Relaxed surfaces of MoFeP (P-62m)

Miller indices refer to the conventional cell with roughly a = 5.8 Å, c = 3.7 Å. A slab's termination, or an adsorbate's site, needn't be the most stable one. Unless it was free, the lattice is the bulk crystal's, which may come from another functional.

A (11-21) slab with NH added as an adsorbate (Fe24HMo24NP24, net moment 0.6 μB), relaxed in RPBE with the first 40 atoms held:
74
Lattice="9.5362 0 0 0 10.1294 0 0 0 22.6659" pbc="T T F"
P 0.197 1.753 5.973
P 4.966 3.311 5.973
P 4.966 6.818 5.973
P 0.197 8.376 5.973
Mo 2.801 2.234 6.404
Mo 7.569 2.83 6.404
Mo 7.569 7.299 6.404
Mo 2.801 7.895 6.404
Fe 5.467 1.18 6.594
Fe 0.699 3.884 6.594
Fe 0.699 6.245 6.594
Fe 5.467 8.949 6.594
Mo 8.043 0 6.842
Mo 3.275 5.065 6.842
Fe 1.188 0 7.119
P 3.535 0 7.148
Fe 5.956 5.065 7.119
P 8.303 5.065 7.148
P 6.869 1.687 8.35
P 2.101 3.377 8.35
P 2.101 6.752 8.35
P 6.869 8.442 8.35
Mo 9.41 2.089 8.552
Mo 4.641 2.976 8.552
Mo 4.641 7.154 8.552
Mo 9.41 8.041 8.552
Fe 2.554 1.281 8.933
Fe 7.322 3.783 8.933
Fe 7.322 6.346 8.933
Fe 2.554 8.848 8.933
Mo 5.07 0 9.103
Mo 0.302 5.065 9.103
P 0.615 0 9.506
Fe 7.759 0 9.497
Fe 2.991 5.065 9.497
P 5.383 5.065 9.506
P 3.895 1.687 10.66
P 8.663 3.377 10.66
P 8.663 6.752 10.66
P 3.895 8.442 10.66
Mo 6.436 2.114 10.888
Mo 1.667 2.943 10.927
Mo 1.662 7.172 10.912
Mo 6.413 8.011 10.901
Fe 9.14 1.274 11.213
Fe 4.37 3.775 11.244
Fe 4.372 6.343 11.22
Fe 9.131 8.842 11.219
Mo 6.822 5.076 11.46
Mo 2.038 10.124 11.49
P 7.152 -0.001 11.691
Fe 4.771 0.022 11.813
Fe 0.041 5.059 11.778
P 2.424 5.06 11.755
Mo 8.305 2.97 13.093
P 5.771 3.328 13.093
Mo 8.257 7.139 13.108
Mo 3.512 8.011 13.092
P 0.915 1.688 13.157
Mo 3.474 2.163 13.215
P 5.707 6.753 13.189
P 0.937 8.403 13.164
Fe 1.479 6.314 13.545
Fe 6.264 8.897 13.546
Mo 8.714 10.103 13.47
Fe 6.301 1.202 13.55
Fe 1.474 3.819 13.584
Mo 3.939 4.978 13.614
P 4.381 0.002 14.113
Fe 6.873 5.035 14.054
P 9.151 5.056 14.102
Fe 2.094 10.102 14.056
N 3.024 3.543 14.73
H 2.924 3.427 15.741

A (11-21) slab with NH added as an adsorbate (Fe24HMo24NP24, net moment 5 μB), relaxed in RPBE with the first 40 atoms held:
74
Lattice="9.5362 0 0 0 10.1294 0 0 0 22.6659" pbc="T T F"
P 4.353 0 6.032
P 9.121 5.065 6.032
Fe 2.084 0 6.142
Fe 6.852 5.065 6.142
Mo 8.728 0 6.622
Fe 6.238 1.227 6.571
Fe 1.47 3.838 6.571
Mo 3.96 5.065 6.622
Fe 1.47 6.292 6.571
Fe 6.238 8.902 6.571
P 0.938 1.714 7.034
P 5.706 3.351 7.034
P 5.706 6.779 7.034
P 0.938 8.415 7.034
Mo 3.483 2.095 7.063
Mo 8.251 2.969 7.063
Mo 8.251 7.16 7.063
Mo 3.483 8.034 7.063
P 7.177 0 8.35
P 2.409 5.065 8.35
Fe 4.785 0 8.359
Fe 0.017 5.065 8.359
Mo 2.096 0 8.753
Mo 6.864 5.065 8.753
Fe 9.116 1.281 8.923
Fe 4.348 3.783 8.923
Fe 4.348 6.346 8.923
Fe 9.116 8.848 8.923
Mo 6.436 2.089 9.304
Mo 1.667 2.976 9.304
Mo 1.667 7.154 9.304
Mo 6.436 8.041 9.304
P 3.895 1.687 9.506
P 8.663 3.377 9.506
P 8.663 6.752 9.506
P 3.895 8.442 9.506
P 0.615 0 10.66
Fe 7.759 0 10.669
Fe 2.991 5.065 10.669
P 5.383 5.065 10.66
Mo 5.048 0 11.058
Mo 0.271 5.065 11.073
Fe 2.563 1.28 11.222
Fe 7.334 3.799 11.231
Fe 7.333 6.331 11.231
Fe 2.563 8.85 11.222
Mo 9.424 2.076 11.631
Mo 9.424 8.054 11.631
P 6.829 1.686 11.745
Mo 4.645 2.99 11.673
Mo 4.645 7.14 11.673
P 6.829 8.444 11.746
P 2.069 3.386 11.774
P 2.069 6.743 11.774
P 3.537 0 13.006
P 8.333 5.065 13.039
Fe 1.184 0 13.061
Fe 5.95 5.065 13.054
Mo 7.991 0.001 13.278
Mo 3.267 5.065 13.396
Fe 0.758 3.863 13.532
Fe 0.76 6.269 13.531
Fe 5.49 1.167 13.567
Fe 5.491 8.963 13.566
Mo 2.85 2.183 13.735
Mo 7.587 2.82 13.713
Mo 7.588 7.31 13.712
Mo 2.851 7.947 13.735
P 0.221 1.773 14.14
P 0.22 8.358 14.142
P 5.004 3.297 14.205
P 5.005 6.833 14.205
N 1.682 5.067 14.675
H 1.644 5.051 15.696

A (11-21) slab with NH added as an adsorbate (Fe24HMo24NP24, net moment 0.3 μB), relaxed in RPBE with the first 40 atoms held:
74
Lattice="9.5362 0 0 0 10.1294 0 0 0 22.6659" pbc="T T F"
P 0.197 1.753 5.973
P 4.966 3.311 5.973
P 4.966 6.818 5.973
P 0.197 8.376 5.973
Mo 2.801 2.234 6.404
Mo 7.569 2.83 6.404
Mo 7.569 7.299 6.404
Mo 2.801 7.895 6.404
Fe 5.467 1.18 6.594
Fe 0.699 3.884 6.594
Fe 0.699 6.245 6.594
Fe 5.467 8.949 6.594
Mo 8.043 0 6.842
Mo 3.275 5.065 6.842
Fe 1.188 0 7.119
P 3.535 0 7.148
Fe 5.956 5.065 7.119
P 8.303 5.065 7.148
P 6.869 1.687 8.35
P 2.101 3.377 8.35
P 2.101 6.752 8.35
P 6.869 8.442 8.35
Mo 9.41 2.089 8.552
Mo 4.641 2.976 8.552
Mo 4.641 7.154 8.552
Mo 9.41 8.041 8.552
Fe 2.554 1.281 8.933
Fe 7.322 3.783 8.933
Fe 7.322 6.346 8.933
Fe 2.554 8.848 8.933
Mo 5.07 0 9.103
Mo 0.302 5.065 9.103
P 0.615 0 9.506
Fe 7.759 0 9.497
Fe 2.991 5.065 9.497
P 5.383 5.065 9.506
P 3.895 1.687 10.66
P 8.663 3.377 10.66
P 8.663 6.752 10.66
P 3.895 8.442 10.66
Mo 6.427 2.119 10.898
Mo 1.654 2.947 10.92
Mo 1.654 7.182 10.919
Mo 6.427 8.01 10.898
Fe 9.149 1.275 11.211
Fe 4.365 3.777 11.237
Fe 4.366 6.352 11.236
Fe 9.149 8.854 11.211
Mo 2.038 0.001 11.498
Mo 6.809 5.065 11.474
P 7.172 0 11.693
P 2.42 5.065 11.723
Fe 4.798 0 11.783
Fe 0.042 5.065 11.805
Mo 3.557 2.05 13.097
Mo 8.32 2.958 13.091
Mo 8.32 7.171 13.091
Mo 3.557 8.08 13.097
P 1.011 1.737 13.214
P 5.768 3.321 13.171
P 5.768 6.809 13.171
P 1.01 8.393 13.211
Mo 8.818 0 13.439
Fe 6.338 1.209 13.524
Mo 4.044 5.065 13.539
Fe 6.338 8.921 13.524
Fe 1.515 3.861 13.656
Fe 1.516 6.27 13.655
Fe 2.18 -0.001 14.088
P 4.465 0 14.141
Fe 6.832 5.065 14.065
P 9.072 5.065 14.07
N 2.53 5.065 14.804
H 2.488 5.071 15.825

A (11-21) slab with NH2 added as an adsorbate (Fe24H2Mo24NP24), relaxed in RPBE with the first 40 atoms held:
75
Lattice="9.5362 0 0 0 10.1294 0 0 0 22.6659" pbc="T T F"
P 0.197 1.753 5.973
P 4.966 3.311 5.973
P 4.966 6.818 5.973
P 0.197 8.376 5.973
Mo 2.801 2.234 6.404
Mo 7.569 2.83 6.404
Mo 7.569 7.299 6.404
Mo 2.801 7.895 6.404
Fe 5.467 1.18 6.594
Fe 0.699 3.884 6.594
Fe 0.699 6.245 6.594
Fe 5.467 8.949 6.594
Mo 8.043 0 6.842
Mo 3.275 5.065 6.842
Fe 1.188 0 7.119
P 3.535 0 7.148
Fe 5.956 5.065 7.119
P 8.303 5.065 7.148
P 6.869 1.687 8.35
P 2.101 3.377 8.35
P 2.101 6.752 8.35
P 6.869 8.442 8.35
Mo 9.41 2.089 8.552
Mo 4.641 2.976 8.552
Mo 4.641 7.154 8.552
Mo 9.41 8.041 8.552
Fe 2.554 1.281 8.933
Fe 7.322 3.783 8.933
Fe 7.322 6.346 8.933
Fe 2.554 8.848 8.933
Mo 5.07 0 9.103
Mo 0.302 5.065 9.103
P 0.615 0 9.506
Fe 7.759 0 9.497
Fe 2.991 5.065 9.497
P 5.383 5.065 9.506
P 3.895 1.687 10.66
P 8.663 3.377 10.66
P 8.663 6.752 10.66
P 3.895 8.442 10.66
Mo 6.433 2.119 10.931
Mo 1.666 2.958 10.882
Mo 1.648 7.182 10.899
Mo 6.427 8.019 10.91
Fe 4.377 3.789 11.214
Fe 4.367 6.35 11.218
Fe 9.155 8.855 11.225
Fe 9.131 1.292 11.256
Mo 2.065 10.126 11.443
Mo 6.803 5.06 11.495
P 2.385 5.069 11.693
P 7.216 10.124 11.741
Fe 4.807 -0.001 11.778
Fe 9.535 5.043 11.815
P 0.996 1.734 13.062
Mo 3.521 2.107 13.095
Mo 8.268 7.197 13.094
Mo 3.481 8.047 13.1
Mo 8.279 2.912 13.24
P 5.717 3.368 13.19
P 5.698 6.808 13.159
P 0.901 8.486 13.159
Fe 6.172 1.217 13.497
Fe 1.534 3.878 13.547
Mo 3.954 5.077 13.464
Fe 1.494 6.33 13.538
Mo 8.632 0.107 13.648
Fe 6.254 8.92 13.574
Fe 2.088 0.032 14.037
Fe 6.877 5.115 14.057
P 9.164 5.096 14.117
P 4.348 10.128 14.121
N 8.384 1.71 15.113
H 9.223 1.941 15.653
H 7.6 1.726 15.766

A (11-21) slab with NH2 added as an adsorbate (Fe24H2Mo24NP24, net moment 0.1 μB), relaxed in RPBE with the first 40 atoms held:
75
Lattice="9.5362 0 0 0 10.1294 0 0 0 22.6659" pbc="T T F"
P 0.197 1.753 5.973
P 4.966 3.311 5.973
P 4.966 6.818 5.973
P 0.197 8.376 5.973
Mo 2.801 2.234 6.404
Mo 7.569 2.83 6.404
Mo 7.569 7.299 6.404
Mo 2.801 7.895 6.404
Fe 5.467 1.18 6.594
Fe 0.699 3.884 6.594
Fe 0.699 6.245 6.594
Fe 5.467 8.949 6.594
Mo 8.043 0 6.842
Mo 3.275 5.065 6.842
Fe 1.188 0 7.119
P 3.535 0 7.148
Fe 5.956 5.065 7.119
P 8.303 5.065 7.148
P 6.869 1.687 8.35
P 2.101 3.377 8.35
P 2.101 6.752 8.35
P 6.869 8.442 8.35
Mo 9.41 2.089 8.552
Mo 4.641 2.976 8.552
Mo 4.641 7.154 8.552
Mo 9.41 8.041 8.552
Fe 2.554 1.281 8.933
Fe 7.322 3.783 8.933
Fe 7.322 6.346 8.933
Fe 2.554 8.848 8.933
Mo 5.07 0 9.103
Mo 0.302 5.065 9.103
P 0.615 0 9.506
Fe 7.759 0 9.497
Fe 2.991 5.065 9.497
P 5.383 5.065 9.506
P 3.895 1.687 10.66
P 8.663 3.377 10.66
P 8.663 6.752 10.66
P 3.895 8.442 10.66
Mo 6.421 2.12 10.941
Mo 1.659 2.948 10.922
Mo 1.66 7.189 10.899
Mo 6.434 8.025 10.905
Fe 9.154 1.28 11.228
Fe 4.381 3.787 11.211
Fe 4.388 6.346 11.213
Fe 9.148 8.841 11.218
Mo 6.802 5.056 11.497
Mo 2.029 10.128 11.499
P 2.412 5.081 11.693
P 7.221 0.014 11.752
Fe 0.04 5.072 11.784
Fe 4.818 10.124 11.79
Mo 3.618 2.076 13.102
Mo 8.385 3.019 13.071
Mo 8.3 7.149 13.092
Mo 3.538 8.019 13.098
P 1.069 1.75 13.228
P 5.745 6.739 13.201
P 0.98 8.408 13.198
P 5.841 3.285 13.255
Mo 4.057 4.998 13.437
Mo 8.851 0.068 13.536
Fe 1.589 3.875 13.532
Fe 1.578 6.288 13.537
Fe 6.3 8.831 13.453
Fe 6.366 1.152 13.683
Fe 6.971 5.055 14.071
P 9.242 5.09 14.138
Fe 2.183 10.115 14.077
P 4.445 10.084 14.097
N 7.665 0.749 15.187
H 7.98 1.559 15.724
H 7.289 0.068 15.847
